Rb4HfO4 (I-42m)

Rb4HfO4 was derived from Rb4HfS4 (I-42m; itself a constructed crystal) by replacing S by O.

How was it computed?
The geometry is from HSE06 (VASP, 520 eV cutoff) under symmetry constraints. Single-point runs followed with G0W0@r2SCAN (VASP). Values from r2SCAN (VASP) follow a separate relaxation.

Computing times, on virtual CPUs of a shared Intel Xeon server
Method | k-points | One run
HSE06 (VASP) | 3×3×3 | 6.9 min on 16 CPUs
r2SCAN (VASP) | 4×4×4 | 2.8 min on 2 CPUs
rSCAN (VASP) | 4×4×4 | 5.9 min on 1 CPU
MS-PBEl (VASP) | 4×4×4 | 4.2 min on 1 CPU
G0W0@r2SCAN (VASP) | 2×2×2 | 8.7 min on 16 CPUs
evGW@r2SCAN (VASP) | 2×2×2 | 10 min on 16 CPUs
G0W0+BSE (VASP) | 4×4×4 | 19 min on 16 CPUs
One run is the wall time to compute the 9-atom cell from scratch, at fixed geometry with those k-points, plus any analysis of its bands, orbitals and charges, which differs between methods. Semilocal runs correct the energies, forces and stresses of HSE06 (VASP) for a coarse k-mesh, and a single run's time leaves them out. The time of a method with +BSE in its name includes its semilocal bands and screening, but not the run whose gap it borrows.

A machine-learned potential finds that this structure, once disturbed, distorts and gains at least 22 meV per atom. The G0W0@r2SCAN gap is rough, as its basis and k-mesh aren't fully converged. The HSE06 k-mesh is coarse, which can put its gap about 0.05 eV off.

What does the calculation predict?
Method | Band gap (eV) | Formation energy (eV/atom) | Volume per atom (Å³) | Harmonic-mean electron mass (m_e)
HSE06 | 3.44 | −1.993 | 30.14 | n/a
G0W0@r2SCAN | 4.07 | n/a | n/a | n/a
r2SCAN | 2.66 | −2.138 | 28.98 | 0.555

In HSE06 the gap is indirect; the conduction edge is mainly Rb s and O s. evGW@r2SCAN tends to overestimate gaps. The self-consistent evGW@r2SCAN in the program VASP gives a band gap of 4.76 eV. Excitons were added by the Bethe-Salpeter equation (G0W0+BSE, in VASP), on r2SCAN bands moved rigidly to the gap of G0W0@r2SCAN. In tests, such excitons' binding energies lay 10 to 90% above those of published calculations. The ions are held still. In a polar crystal their screening weakens the real binding, at times severalfold if it is well under 1 eV. The equation's k-mesh and limited bands can put its refractive index 5% off, or 10% near the absorption edge. Too narrow a borrowed gap puts the excitons too low by as much, and an index too high. In G0W0+BSE, the lowest direct exciton's binding energy is 1.18 eV and the mean refractive index at 589 nm is 1.65. The binding energy counts from the smallest direct gap, and that exciton is dark or weak.

What is known of its stability?
At 0 K, the machine-learned potential SevenNet-0+D3(BJ) finds no imaginary vibration in a supercell of 72 atoms.

Where are the atoms?
data_Rb4HfO4
_symmetry_space_group_name_H-M 'I-42m'
_symmetry_Int_Tables_number 121
_cell_length_a 6.828
_cell_length_b 6.828
_cell_length_c 11.635
_cell_angle_alpha 90
_cell_angle_beta 90
_cell_angle_gamma 90
loop_
_atom_site_label
_atom_site_fract_x
_atom_site_fract_y
_atom_site_fract_z
O1 0.3358 0.3358 0.402
Rb1 0 0.5 0
Rb2 0 0 0.2944
Hf1 0 0 0